Relaxed structures from a DFT study of randomly placed Nb vacancies in NbSi2 (P6222); 3.2 per 100 lattice sites, or 10% of the Nb sites

They can include metastable forms, forms that only their symmetry keeps from distorting, and reference structures, such as a clean host or a free molecule. Many lattices were held, and may come from another functional. Learned potentials proposed many of the starting structures, and made any amorphous part.

A periodic cell (57 Nb and 126 Si atoms), relaxed in PBEsol with the lattice free:
183
Lattice="-11.8644 4.1213 0.0015 2.3725 4.1157 -13.176 -7.1111 -12.3446 -6.586" pbc="T T T"
Nb -5.914 -6.187 -18.687
Nb -10.652 -6.121 -18.705
Si -12.977 -4.753 -18.655
Si -8.241 -4.757 -18.679
Si -15.457 -3.426 -18.658
Nb -7.123 -8.241 -16.462
Si -9.512 -6.917 -16.494
Si -4.742 -6.882 -16.456
Si -11.845 -5.41 -16.482
Si -7.086 -5.436 -16.486
Nb -14.201 -4.067 -16.465
Nb -9.464 -4.119 -16.492
Si -2.418 -2.811 -16.503
Si -4.734 -1.313 -16.455
Nb -11.885 0.015 -16.492
Nb -7.144 -0.019 -16.462
Si -7.095 -2.819 -16.449
Si -11.796 -2.7 -16.383
Si -9.58 -1.409 -16.401
Si -14.276 -1.271 -16.421
Si -10.74 -7.554 -14.359
Si -8.342 -8.889 -14.261
Si -5.871 -7.562 -14.265
Nb -8.304 -6.172 -14.291
Nb -13.027 -6.115 -14.251
Si -15.437 -4.726 -14.252
Si -10.728 -4.724 -14.284
Si -5.873 -4.747 -14.34
Si -8.27 -3.443 -14.265
Si -3.635 -3.392 -14.267
Nb -5.948 -2.052 -14.272
Nb -1.217 -2.06 -14.308
Si -13.077 -0.668 -14.275
Si -8.409 -0.696 -14.265
Si -10.643 0.613 -14.292
Si -5.903 0.645 -14.277
Si -1.148 0.655 -14.263
Nb -8.321 2.039 -14.285
Nb -3.549 2.041 -14.257
Si -10.738 3.435 -14.281
Si -5.978 3.477 -14.263
Si -8.238 4.778 -14.265
Nb -10.661 6.172 -14.266
Nb -3.58 -6.146 -14.222
Si -12.955 -3.423 -14.244
Si -3.571 -0.789 -14.205
Si -10.694 -3.323 -12.157
Si -10.622 -8.852 -12.086
Si -5.861 -8.89 -12.08
Si -13.091 -7.571 -12.096
Si -8.354 -7.558 -12.078
Nb -15.409 -6.177 -12.087
Nb -5.916 -6.176 -12.064
Nb -10.676 -6.129 -12.085
Si -8.247 -4.759 -12.081
Si -5.978 -3.462 -12.084
Nb -8.302 -2.06 -12.051
Nb -13.073 -2.016 -12.07
Si -10.701 -0.77 -12.15
Si -5.847 -0.696 -12.078
Si -1.162 -0.68 -12.082
Si -8.336 0.646 -12.076
Si -3.602 0.632 -12.061
Si -13.148 0.687 -12.1
Nb -10.686 2.028 -12.085
Nb -5.919 2.03 -12.1
Nb -1.201 2.066 -12.064
Si -8.241 3.445 -12.087
Si 1.251 3.451 -12.07
Si -10.739 4.758 -12.075
Si -1.225 4.779 -12.08
Nb -8.271 6.17 -12.057
Si -13.121 -4.733 -11.97
Si -3.524 -4.747 -12.036
Si -15.351 -3.463 -11.976
Si -3.628 3.472 -11.998
Si -5.832 4.768 -11.993
Si -2.452 -2.713 -9.955
Si -4.673 -1.413 -9.951
Si -7.083 -11.008 -9.883
Si -9.479 -9.538 -9.878
Nb -11.855 -8.209 -9.893
Nb -7.092 -8.23 -9.886
Si -9.509 -6.898 -9.875
Si -4.709 -6.918 -9.866
Si -14.147 -6.849 -9.856
Si -16.509 -5.395 -9.875
Si -7.118 -5.447 -9.876
Nb -9.546 -4.132 -9.874
Nb -4.763 -4.119 -9.856
Si -11.944 -2.892 -9.91
Si -7.128 -2.817 -9.876
Si -14.241 -1.314 -9.873
Si -9.546 -1.321 -9.898
Nb -11.882 0.043 -9.896
Nb -7.112 -0.036 -9.883
Nb -2.359 0.002 -9.868
Si -9.472 1.312 -9.892
Si -4.741 1.322 -9.877
Si -0.002 1.322 -9.878
Si -11.866 2.804 -9.892
Si -7.05 2.834 -9.897
Si -2.42 2.821 -9.861
Nb -9.454 4.121 -9.888
Si -7.043 5.418 -9.863
Si -9.454 6.942 -9.867
Si -11.959 -5.471 -9.83
Si -13.114 -3.521 -7.771
Si -5.832 3.497 -7.77
Nb -10.66 -10.295 -7.687
Si -8.358 -8.864 -7.674
Si -13.068 -8.821 -7.695
Si -10.619 -7.563 -7.674
Si -5.871 -7.581 -7.674
Si -15.293 -7.487 -7.678
Nb -17.756 -6.16 -7.699
Nb -8.306 -6.179 -7.684
Nb -3.558 -6.17 -7.66
Si -10.819 -4.803 -7.663
Si -5.998 -4.768 -7.685
Si -15.399 -4.731 -7.696
Si -8.296 -3.473 -7.681
Si -3.5 -3.445 -7.695
Nb -10.726 -2.079 -7.694
Nb -5.942 -2.055 -7.687
Si -13.107 -0.666 -7.709
Si -8.37 -0.679 -7.696
Si -3.619 -0.665 -7.698
Si -10.629 0.668 -7.695
Si -5.871 0.657 -7.7
Si -1.125 0.656 -7.683
Nb -3.552 2.05 -7.658
Nb -13.042 2.06 -7.687
Nb -8.27 2.06 -7.704
Si -10.711 3.461 -7.69
Si -8.236 4.795 -7.688
Nb -10.66 6.181 -7.688
Si -13.029 -4.87 -5.575
Si -13.07 -7.437 -5.549
Nb -5.936 -6.15 -5.513
Si -8.257 -4.789 -5.481
Si -3.521 -4.766 -5.487
Si -15.483 -3.455 -5.489
Si -10.741 -3.472 -5.489
Si -5.986 -3.448 -5.488
Nb -13.057 -2.08 -5.517
Nb -8.314 -2.057 -5.485
Nb -3.555 -2.059 -5.483
Si -10.632 -0.664 -5.488
Si -5.883 -0.656 -5.492
Si -1.128 -0.664 -5.491
Si -13.096 0.651 -5.491
Si -8.344 0.659 -5.499
Si -3.605 0.657 -5.483
Nb -10.663 2.063 -5.488
Nb -5.926 2.065 -5.506
Nb -1.188 2.06 -5.485
Si -8.231 3.466 -5.49
Si -10.71 4.783 -5.482
Si -5.995 -8.865 -5.417
Si -8.217 -7.587 -5.419
Nb -10.641 -6.174 -5.449
Nb -15.46 -6.144 -5.446
Nb -4.753 -4.104 -3.288
Si -11.886 -2.81 -3.311
Si -7.125 -2.826 -3.284
Si -2.368 -2.798 -3.288
Si -14.251 -1.323 -3.311
Si -9.49 -1.318 -3.291
Si -4.745 -1.318 -3.287
Nb -11.862 0.005 -3.288
Nb -7.117 -0.008 -3.299
Nb -2.361 0.001 -3.293
Si -9.478 1.319 -3.29
Si -4.751 1.323 -3.297
Si -11.842 2.811 -3.287
Si -7.098 2.808 -3.297
Nb -9.466 4.137 -3.276
Si -3.606 -0.663 -1.095
Si -5.875 0.651 -1.093
Si -1.115 0.66 -1.105
Nb -8.288 2.081 -1.091
Si -10.685 3.467 -1.081

A periodic cell (57 Nb and 126 Si atoms), relaxed in PBEsol with the lattice free:
183
Lattice="-2.3772 4.1018 13.1567 11.8928 -4.1131 6.5831 7.1416 12.3414 -0.0095" pbc="T T T"
Si 1.133 0.66 1.096
Nb 3.576 2.065 1.098
Si 3.539 4.789 1.091
Si 5.907 8.823 1.088
Si 4.862 6.809 3.206
Si 4.757 -1.308 3.276
Nb 2.364 0.007 3.277
Nb 7.133 0.014 3.291
Si -0.015 1.322 3.274
Si 4.762 1.319 3.292
Si 2.372 2.82 3.276
Si 7.166 2.795 3.333
Nb 4.776 4.124 3.335
Si 2.392 5.439 3.277
Nb 7.133 8.25 3.278
Nb 11.902 8.234 3.306
Si 4.763 9.542 3.281
Si 9.509 9.544 3.272
Si 7.121 11.034 3.269
Si 7.17 5.562 3.382
Si 9.435 6.828 3.361
Si 10.83 -0.667 5.324
Nb 10.693 10.258 5.447
Si 5.881 -0.723 5.484
Si 3.6 0.637 5.477
Nb 1.183 2.051 5.47
Nb 5.907 2.056 5.479
Nb 10.709 2.06 5.474
Si 3.525 3.46 5.498
Si 12.999 3.473 5.477
Si 1.226 4.775 5.478
Si 6.017 4.776 5.532
Si 10.708 4.776 5.486
Nb 3.558 6.167 5.474
Nb 13.095 6.228 5.494
Si 5.899 7.54 5.469
Si 10.664 7.558 5.496
Si 15.399 7.672 5.464
Si 8.376 8.806 5.468
Si 3.639 8.855 5.466
Nb 5.943 10.276 5.478
Si 8.28 11.654 5.463
Si 5.993 12.992 5.463
Si 8.277 0.799 5.607
Si 8.332 3.346 5.612
Si 13.127 9.015 5.554
Si 8.396 -0.618 7.619
Si 10.606 0.645 7.625
Si 15.544 3.446 7.646
Si 8.334 4.851 7.558
Si 8.335 7.415 7.598
Si 15.43 9.057 7.59
Nb 3.568 10.275 7.65
Nb 10.698 -2.039 7.686
Si 13.133 -0.627 7.655
Si 5.949 0.577 7.673
Nb 3.574 2.02 7.68
Nb 13.09 2.055 7.671
Si 1.241 3.442 7.668
Si 6.04 3.386 7.684
Si 10.703 3.437 7.66
Si 3.53 4.761 7.675
Si 13.035 4.772 7.662
Nb 5.933 6.145 7.709
Nb 1.159 6.167 7.689
Nb 10.728 6.167 7.687
Nb 15.47 6.206 7.65
Si 3.616 7.557 7.669
Si 17.863 7.583 7.651
Si 13.166 7.665 7.681
Si 5.905 8.852 7.663
Si 10.657 8.875 7.673
Nb 8.316 10.24 7.654
Si 10.836 11.646 7.656
Si 5.993 11.67 7.666
Si 8.297 12.962 7.655
Nb 5.963 14.383 7.661
Si 9.439 1.409 9.723
Si 7.246 2.701 9.777
Si 11.877 2.796 9.841
Nb 14.298 4.091 9.846
Si 14.211 9.609 9.763
Si 11.994 10.915 9.77
Si 7.14 11.005 9.847
Nb 9.54 12.302 9.845
Si 9.505 -1.301 9.873
Nb 7.143 -0.02 9.901
Nb 11.88 0.021 9.857
Si 4.787 1.299 9.859
Si 2.39 2.785 9.869
Nb 0.016 4.1 9.86
Nb 4.776 4.094 9.865
Nb 9.528 4.125 9.88
Si 2.379 5.437 9.88
Si 7.161 5.395 9.861
Si 11.904 5.416 9.857
Si 4.754 6.914 9.887
Si 9.499 6.903 9.858
Si 14.281 6.91 9.858
Nb 2.368 8.219 9.865
Nb 7.143 8.219 9.86
Nb 11.894 8.202 9.881
Nb 16.633 8.243 9.855
Si 4.742 9.52 9.864
Si 9.526 9.516 9.851
Nb 4.759 12.332 9.864
Si 7.152 13.633 9.856
Si 13.029 3.443 12.049
Si 15.409 7.577 12.048
Si 13.147 8.891 12.045
Nb 5.963 10.273 12.025
Nb 10.714 10.282 12.045
Si 10.774 12.983 12.044
Si 10.644 -0.652 12.057
Si 8.389 0.676 12.053
Nb 5.961 2.055 12.053
Nb 10.707 2.051 12.052
Si -1.245 3.444 12.053
Si 3.537 3.456 12.073
Si 8.274 3.459 12.072
Si 10.752 4.742 12.071
Si 1.244 4.765 12.063
Si 6.022 4.752 12.072
Nb 3.577 6.187 12.089
Nb 8.333 6.151 12.08
Nb 13.089 6.166 12.052
Si 1.148 7.573 12.07
Si 5.923 7.556 12.061
Si 10.657 7.564 12.052
Si 8.377 8.875 12.064
Si 3.568 8.99 12.135
Nb 15.46 10.277 12.053
Si 3.558 11.541 12.118
Si 8.295 11.668 12.052
Si 13.038 11.676 12.057
Si 6.003 12.963 12.062
Nb 8.341 14.386 12.052
Si 8.37 -0.656 14.249
Si 13.038 4.766 14.246
Nb 10.712 6.184 14.225
Si 13.134 7.567 14.249
Si 5.856 8.911 14.228
Nb 5.955 14.383 14.238
Si 5.887 0.666 14.268
Si 10.642 0.665 14.265
Nb 3.571 2.04 14.255
Nb 8.312 2.042 14.263
Si 1.246 3.447 14.255
Si 6.022 3.44 14.288
Si 10.617 3.47 14.331
Si 3.539 4.777 14.271
Nb 5.969 6.168 14.272
Si 3.654 7.634 14.29
Si 8.365 7.568 14.262
Si 10.659 8.893 14.255
Si 15.419 8.876 14.251
Nb 8.339 10.29 14.258
Nb 13.089 10.279 14.257
Si 6.006 11.658 14.257
Si 10.762 11.686 14.254
Si 8.272 12.971 14.254
Si 8.403 4.738 14.379
Si 11.84 5.392 16.418
Si 9.494 6.867 16.436
Si 14.271 6.897 16.44
Nb 7.109 8.247 16.416
Nb 11.895 8.211 16.441
Si 11.902 11.024 16.449
Si 16.657 11.03 16.444
Nb 14.285 12.305 16.427
Si 9.498 1.351 16.467
Si 11.847 2.82 16.465
Si 7.144 5.38 16.496
Si 9.506 9.519 16.46
Si 14.277 9.528 16.455
Si 11.993 13.74 16.539
Si 7.066 2.688 16.602
Si 8.37 0.657 18.635
Si 10.623 4.729 18.564
Nb 13.038 6.16 18.602
Si 13.121 8.901 18.622
Nb 10.736 2.014 18.662
Nb 15.49 10.229 18.65

A periodic cell (57 Nb and 126 Si atoms), relaxed in PBEsol with the lattice free:
183
Lattice="-4.7422 -0.0114 13.1574 11.8795 -4.1208 6.5912 7.1316 12.3674 -0.0041" pbc="T T T"
Si 1.131 0.657 1.114
Si 3.505 4.765 1.107
Nb 5.937 6.181 1.11
Si 5.888 8.9 1.1
Si 9.614 6.827 3.235
Si 4.746 -1.32 3.296
Nb 2.384 -0.016 3.275
Si 4.742 1.311 3.308
Si 7.136 2.8 3.289
Nb 4.732 4.091 3.298
Nb 9.512 4.113 3.33
Si 2.363 5.433 3.278
Si 7.147 5.44 3.295
Si 4.74 6.912 3.295
Nb 7.154 8.222 3.283
Nb 11.892 8.272 3.297
Si 4.751 9.562 3.284
Si 9.503 9.555 3.307
Si 7.16 11.073 3.311
Si 0.093 1.413 3.403
Si 2.298 2.694 3.389
Si 13.154 3.499 5.39
Nb 8.32 -2.045 5.485
Si 10.648 -0.663 5.495
Si 5.876 -0.638 5.491
Si -1.105 0.679 5.485
Si 3.567 0.671 5.502
Si 8.374 0.677 5.493
Nb 5.957 2.077 5.484
Nb 10.721 2.075 5.477
Si 3.478 3.453 5.514
Si 8.259 3.485 5.506
Si 1.243 4.702 5.475
Si 5.973 4.763 5.497
Si 10.788 4.801 5.466
Nb 3.539 6.157 5.488
Nb 8.312 6.222 5.5
Nb 13.067 6.207 5.508
Si 5.903 7.599 5.48
Si 10.629 7.623 5.496
Si 15.369 7.58 5.481
Si 3.616 8.892 5.487
Si 13.118 8.893 5.497
Nb 5.937 10.315 5.457
Nb 10.73 10.299 5.475
Si 1.212 -0.766 5.608
Si 8.338 9.047 5.584
Si 1.216 0.754 7.548
Si 1.188 3.297 7.582
Nb 5.942 6.195 7.648
Nb 10.704 -2.061 7.689
Nb 5.972 -2.039 7.665
Si 3.575 -0.691 7.683
Si 8.373 -0.654 7.692
Si 13.134 -0.672 7.695
Si 5.871 0.67 7.69
Si 10.641 0.672 7.683
Nb -1.2 2.021 7.689
Nb 3.589 2.06 7.678
Nb 8.291 2.078 7.706
Nb 13.064 2.065 7.671
Si 10.745 3.479 7.669
Si 15.492 3.477 7.679
Si 8.268 4.814 7.683
Si 13.009 4.782 7.678
Nb 1.187 6.139 7.68
Nb 10.678 6.185 7.661
Nb 15.42 6.186 7.695
Si 3.638 7.564 7.687
Si 8.359 7.634 7.699
Si 12.976 7.614 7.746
Si 17.883 7.581 7.694
Si 5.922 8.909 7.673
Si 15.409 8.91 7.677
Nb 3.564 10.292 7.68
Si 6.034 11.669 7.656
Si 5.866 3.489 7.756
Si 3.652 4.756 7.771
Si 10.795 8.907 7.812
Si 9.463 9.676 9.734
Si 0.044 1.286 9.836
Si 2.41 2.835 9.839
Si 7.104 5.432 9.841
Si 7.253 10.923 9.765
Si 7.079 -2.831 9.861
Si 4.74 -1.319 9.859
Si 9.507 -1.327 9.881
Nb -2.348 -0.044 9.855
Nb 2.389 0.022 9.886
Nb 7.136 0.005 9.875
Nb 11.868 0.006 9.858
Si 4.762 1.325 9.878
Si 9.496 1.334 9.895
Si 7.087 2.848 9.912
Si 11.874 2.814 9.876
Nb 0.032 4.112 9.859
Nb 9.486 4.109 9.872
Nb 14.26 4.123 9.879
Si 2.404 5.423 9.874
Si 11.88 5.45 9.867
Si 4.771 6.906 9.88
Si 9.524 6.916 9.853
Si 14.207 6.961 9.883
Nb 2.35 8.232 9.858
Nb 7.143 8.224 9.894
Nb 16.635 8.256 9.885
Si 4.788 9.522 9.858
Si 10.769 7.607 11.95
Nb 8.274 -2.067 12.048
Si 1.14 -0.68 12.041
Nb 1.225 2.053 12.046
Si 3.663 3.499 11.974
Nb 8.334 6.173 12.016
Si 3.616 8.884 12.044
Si 8.411 8.895 12.043
Si 12.98 8.88 11.968
Nb 3.563 -2.048 12.082
Si 5.884 -0.659 12.052
Si 10.657 -0.685 12.074
Si -1.1 0.634 12.051
Si 3.621 0.667 12.053
Si 8.382 0.659 12.071
Nb 10.707 2.049 12.089
Nb 5.951 2.087 12.115
Si -1.215 3.442 12.053
Si 13.015 3.429 12.067
Si 8.271 3.481 12.094
Si 1.249 4.77 12.069
Si 10.75 4.766 12.067
Si 5.914 4.871 12.15
Nb 3.554 6.185 12.063
Nb 13.079 6.159 12.081
Si 5.947 7.448 12.145
Si 1.134 7.571 12.066
Si 15.408 7.581 12.078
Nb 5.96 10.277 12.067
Si 3.528 11.687 12.056
Si 8.278 -3.485 14.25
Si 1.157 0.647 14.248
Nb 3.566 2.057 14.246
Nb 10.704 6.197 14.224
Si 8.368 7.567 14.234
Si 13.125 7.593 14.247
Si 10.642 8.876 14.242
Nb 3.581 10.275 14.248
Nb 8.336 10.304 14.249
Nb 5.955 -2.072 14.255
Si -1.136 -0.681 14.259
Si 3.625 -0.67 14.25
Si 8.365 -0.681 14.258
Si 10.652 0.638 14.263
Si 5.901 0.667 14.274
Nb -1.174 2.048 14.252
Nb 8.309 2.05 14.254
Si 1.262 3.457 14.258
Si 5.991 3.499 14.3
Si 10.601 3.486 14.348
Si 3.536 4.766 14.254
Si 13.011 4.771 14.257
Si 3.681 7.539 14.252
Si 5.91 8.86 14.266
Si 8.386 4.789 14.38
Si 7.091 5.549 16.333
Si 4.769 -1.328 16.445
Si 4.776 1.325 16.442
Si 7.186 2.809 16.448
Si 11.829 5.41 16.427
Si 9.492 6.875 16.433
Si 14.243 6.901 16.445
Si 9.522 9.533 16.44
Si 7.141 -2.827 16.455
Si 9.527 -1.319 16.458
Nb 2.4 -0.009 16.452
Nb 7.14 -0.02 16.465
Si 9.52 1.329 16.458
Si 11.837 2.808 16.464
Nb 11.898 8.24 16.464
Nb 8.335 -2.087 18.643
Si 8.389 0.646 18.649
Si 10.609 4.754 18.561
Nb 13.037 6.169 18.637
Si 5.996 -3.476 18.659
Nb 10.705 2.034 18.683
